Relaxed crystal structures

NiAs2 (Pnnm), relaxed in PBE:
{"group": "Pnnm", "cell": {"a": 4.743, "b": 5.826, "c": 3.622}, "sites": [["Ni", "2a", 0, 0, 0], ["As", "4g", 0.2078, 0.3689, 0]]}

NiPt3 (Pm-3m), relaxed in PBE:
{"group": "Pm-3m", "cell": {"a": 3.876}, "sites": [["Ni", "1a", 0, 0, 0], ["Pt", "3c", 0, 0.5, 0.5]]}

NiPt2Zn (P4/mmm), relaxed in PBE:
{"group": "P4/mmm", "cell": {"a": 3.937, "c": 3.609}, "sites": [["Ni", "1a", 0, 0, 0], ["Zn", "1c", 0.5, 0.5, 0], ["Pt", "2e", 0, 0.5, 0.5]]}

NbNi2Pt6 (P-31m), relaxed in PBE:
{"group": "P-31m", "cell": {"a": 4.797, "c": 6.712}, "sites": [["Nb", "1a", 0, 0, 0], ["Ni", "2c", "1/3", "2/3", 0], ["Pt", "6k", 0.3339, 0, 0.3179]]}

Ni2Pt6Al (P-31m), relaxed in PBE:
{"group": "P-31m", "cell": {"a": 4.789, "c": 6.553}, "sites": [["Al", "1a", 0, 0, 0], ["Ni", "2c", "1/3", "2/3", 0], ["Pt", "6k", 0.3328, 0, 0.3144]]}

Nb2Ni3Pt10 (C2/m), relaxed in PBE:
{"group": "C2/m", "cell": {"a": 4.826, "b": 8.368, "c": 11.26, "beta": 98.3}, "sites": [["Ni", "2a", 0, 0, 0], ["Ni", "4g", 0, 0.3427, 0], ["Nb", "4i", 0.3998, 0, 0.1912], ["Pt", "8j", 0.3961, 0.3335, 0.1835], ["Pt", "4i", 0.7943, 0, 0.393], ["Pt", "8j", 0.7992, 0.3348, 0.3924]]}

Ni2Pt3Be3 (P4/mmm), relaxed in PBE:
{"group": "P4/mmm", "cell": {"a": 2.734, "c": 12.134}, "sites": [["Be", "1a", 0, 0, 0], ["Ni", "2h", 0.5, 0.5, 0.102], ["Be", "2g", 0, 0, 0.2089], ["Pt", "2h", 0.5, 0.5, 0.3222], ["Pt", "1b", 0, 0, 0.5]]}

Ni3Pt2Be2 (I4/mmm), relaxed in PBE:
{"group": "I4/mmm", "cell": {"a": 2.674, "c": 21.961}, "sites": [["Ni", "2a", 0, 0, 0], ["Be", "4e", 0, 0, 0.4406], ["Ni", "4e", 0, 0, 0.116], ["Pt", "4e", 0, 0, 0.2985]]}

Ni2Ir3Pt2Be2 (I4/mmm), relaxed in PBE:
{"group": "I4/mmm", "cell": {"a": 2.782, "c": 28.92}, "sites": [["Ir", "2a", 0, 0, 0], ["Be", "4e", 0, 0, 0.4525], ["Ir", "4e", 0, 0, 0.096], ["Ni", "4e", 0, 0, 0.3458], ["Pt", "4e", 0, 0, 0.2145]]}

Ni5PtBe4 (P4/nmm), relaxed in PBE:
{"group": "P4/nmm", "origin": 2, "cell": {"a": 2.63, "c": 28.418}, "sites": [["Ni", "2c", 0.25, 0.25, 0.0298], ["Ni", "2c", 0.25, 0.25, 0.1211], ["Ni", "2c", 0.25, 0.25, 0.2123], ["Ni", "2c", 0.25, 0.25, 0.3033], ["Ni", "2c", 0.25, 0.25, 0.3944], ["Be", "2c", 0.25, 0.25, 0.9263], ["Be", "2c", 0.25, 0.25, 0.8336], ["Be", "2c", 0.25, 0.25, 0.742], ["Be", "2c", 0.25, 0.25, 0.6499], ["Pt", "2c", 0.25, 0.25, 0.5382]]}

Ni2PtBe2 (P4/nmm), no spin, relaxed in PBE:
{"group": "P4/nmm", "origin": 2, "cell": {"a": 2.697, "c": 28.528}, "sites": [["Ni", "2c", 0.25, 0.25, 0.0286], ["Ni", "2c", 0.25, 0.25, 0.1173], ["Pt", "2c", 0.25, 0.25, 0.2135], ["Ni", "2c", 0.25, 0.25, 0.3095], ["Ni", "2c", 0.25, 0.25, 0.3981], ["Be", "2c", 0.25, 0.25, 0.9291], ["Be", "2c", 0.25, 0.25, 0.8394], ["Be", "2c", 0.25, 0.25, 0.7338], ["Be", "2c", 0.25, 0.25, 0.6447], ["Pt", "2c", 0.25, 0.25, 0.5369]]}

NiPt2B2 (R-3m), relaxed in PBE:
{"group": "R-3m", "cell": {"a": 2.975, "c": 22.734}, "sites": [["Ni", "3a", 0, 0, 0], ["B", "6c", 0, 0, 0.3919], ["Pt", "6c", 0, 0, 0.1129]]}

NiTe2 (P-3m1), relaxed in PBE:
{"group": "P-3m1", "cell": {"a": 3.892, "c": 5.331}, "sites": [["Ni", "1a", 0, 0, 0], ["Te", "2d", "1/3", "2/3", 0.2448]]}
